Relaxed surfaces of Pd2SiGe (Pmc21)

Miller indices refer to the conventional cell with roughly a = 3.5 Å, b = 6.2 Å, c = 5.7 Å. A slab's termination, or an adsorbate's site, needn't be the most stable one. Unless it was free, the lattice is the bulk crystal's, which may come from another functional.

A (110) slab (8 Ge, 16 Pd and 8 Si atoms), relaxed in r2SCAN:
32
Lattice="5.6645 0 0 0 7.1375 0 0 0 25.4538" pbc="T T F"
Ge 3.797 1.565 7.132
Si 4.672 5.071 7.463
Pd 2.867 6.532 8.101
Pd 5.648 2.941 8.236
Pd 5.621 0.12 8.305
Pd 2.923 3.646 8.46
Si 1.817 1.521 8.999
Ge 1.041 5.128 9.049
Ge 3.888 0.053 10.232
Si 4.603 3.583 10.298
Pd 2.821 5.052 11.036
Pd 0.048 1.496 11.08
Pd 0.005 5.697 11.348
Pd 2.865 2.097 11.361
Si 1.78 0.008 12.182
Ge 1.038 3.576 12.19
Si 4.612 1.939 13.272
Ge 3.87 5.509 13.264
Pd 2.838 3.388 14.105
Pd 0.033 6.988 14.093
Pd 2.881 0.451 14.374
Pd 5.654 4.033 14.418
Ge 1.056 1.894 15.222
Si 1.77 5.502 15.156
Ge 3.873 3.958 16.405
Si 4.649 0.426 16.455
Pd 0.091 5.44 16.994
Pd 2.788 1.828 17.149
Pd 2.816 6.144 17.218
Pd 0.035 2.553 17.353
Si 1.84 4.015 17.991
Ge 0.964 0.383 18.322

A (111) slab (8 Ge, 16 Pd and 8 Si atoms), relaxed in r2SCAN with the first 14 atoms held:
32
Lattice="6.6659 0 0 1.8524 6.893 0 0 0 24.7355" pbc="T T F"
Ge 4.2 0.741 10.609
Pd 4.267 5.888 10.834
Si 5.788 4.006 10.977
Ge 1.794 5.039 11.018
Pd 3.36 3.103 11.165
Si 1.529 1.418 11.39
Pd 5.766 1.836 12.213
Pd 6.673 5.954 12.523
Ge 4.2 6.341 13.3
Pd 2.414 4.594 13.525
Si 3.936 2.713 13.669
Ge 6.607 3.745 13.709
Pd 1.507 1.809 13.857
Si 6.343 0.124 14.081
Pd 1.649 1.36 7.568
Ge 5.892 1.893 7.798
Ge 3.485 5.882 8.1
Pd 4.13 0.067 8.288
Si 7.668 5.254 8.399
Pd 5.174 4.175 8.613
Si 3.368 2.509 8.677
Pd 0.924 3.095 9.595
Pd 6.659 0.362 9.844
Pd 3.961 0.553 14.832
Pd 4.791 4.609 15.147
Ge 2.416 5.12 16.136
Pd 7.174 3.481 16.201
Pd 6.452 0.705 16.342
Si 2.156 1.778 16.412
Ge 4.639 2.465 16.534
Si 6.528 5.828 16.644
Pd 4.265 6.474 17.112

A (010) slab (12 Ge, 24 Pd and 12 Si atoms), relaxed in r2SCAN with the first 24 atoms held:
48
Lattice="5.6645 0 0 0 7.0279 0 0 0 31.9698" pbc="T T F"
Pd 0.009 0 11.719
Pd 0.009 3.514 11.719
Ge 3.853 1.757 12.405
Ge 3.853 5.271 12.405
Si 1.8 0 13.353
Si 1.8 3.514 13.353
Pd 0.031 1.757 14.085
Pd 0.031 5.271 14.085
Pd 2.864 1.757 14.774
Pd 2.864 5.271 14.774
Si 4.632 0 15.507
Si 4.632 3.514 15.507
Ge 1.021 1.757 16.455
Ge 1.021 5.271 16.455
Pd 2.841 0 17.14
Pd 2.841 3.514 17.14
Pd 0.009 0 17.932
Pd 0.009 3.514 17.932
Ge 3.853 1.757 18.617
Ge 3.853 5.271 18.617
Si 1.8 0 19.565
Si 1.8 3.514 19.565
Pd 0.031 1.757 20.298
Pd 0.031 5.271 20.298
Si 1.04 3.508 7.371
Si 1.847 7.023 7.38
Pd 5.661 1.438 8.003
Pd 5.662 5.578 8.006
Pd 2.762 2.107 8.441
Pd 2.763 4.91 8.436
Si 3.924 7.022 8.75
Si 4.659 3.509 9.171
Ge 1.028 1.757 10.263
Ge 1.032 5.272 10.264
Pd 2.824 0.001 10.926
Pd 2.82 3.514 10.957
Pd 2.856 5.27 20.923
Pd 2.864 1.756 20.964
Si 4.626 0.002 21.691
Si 4.625 3.511 21.691
Ge 0.933 5.273 22.754
Ge 1.674 1.759 23.14
Pd 2.923 3.848 23.37
Pd 2.924 6.697 23.37
Pd 5.578 0.309 23.887
Pd 5.578 3.211 23.887
Ge 4.455 5.273 24.795
Ge 3.744 1.758 24.863

A (120) slab (10 Ge, 20 Pd and 10 Si atoms), relaxed in r2SCAN with the first 16 atoms held:
40
Lattice="5.6645 0 0 0 9.3802 0 0 0 25.4633" pbc="T T F"
Ge 3.853 8.78 10.634
Pd 2.841 6.485 10.691
Ge 1.021 4.715 11.341
Pd 0.009 7.009 11.284
Si 4.632 2.771 11.795
Pd 0.031 0.513 11.894
Pd 2.864 0.969 12.409
Si 1.8 8.091 12.508
Pd 2.841 3.853 13.019
Ge 3.853 6.147 12.961
Pd 0.009 4.377 13.611
Ge 1.021 2.082 13.669
Si 4.632 0.138 14.122
Pd 0.031 7.26 14.221
Pd 2.864 7.716 14.737
Si 1.8 5.459 14.835
Si 4.659 7.686 7.444
Pd 0.103 5.448 7.601
Pd 2.94 6.133 7.878
Si 1.967 3.89 7.967
Ge 3.732 2.095 8.151
Pd 2.863 9.073 8.405
Pd 5.599 0.232 8.834
Ge 1.083 7.384 8.898
Pd 0.028 3.081 9.47
Si 4.5 5.223 9.522
Si 1.751 1.269 10.045
Pd 2.848 3.464 10.254
Pd 2.868 1.271 15.246
Ge 3.918 3.566 15.379
Ge 1.076 8.946 15.927
Pd 0.01 1.822 16.035
Pd 0.117 4.743 16.558
Si 4.615 6.914 16.604
Pd 2.834 5.253 16.955
Si 1.945 2.888 17.08
Pd 2.782 8.114 17.563
Ge 3.68 1.141 17.699
Pd 5.5 8.741 17.956
Ge 1.006 6.539 18.248
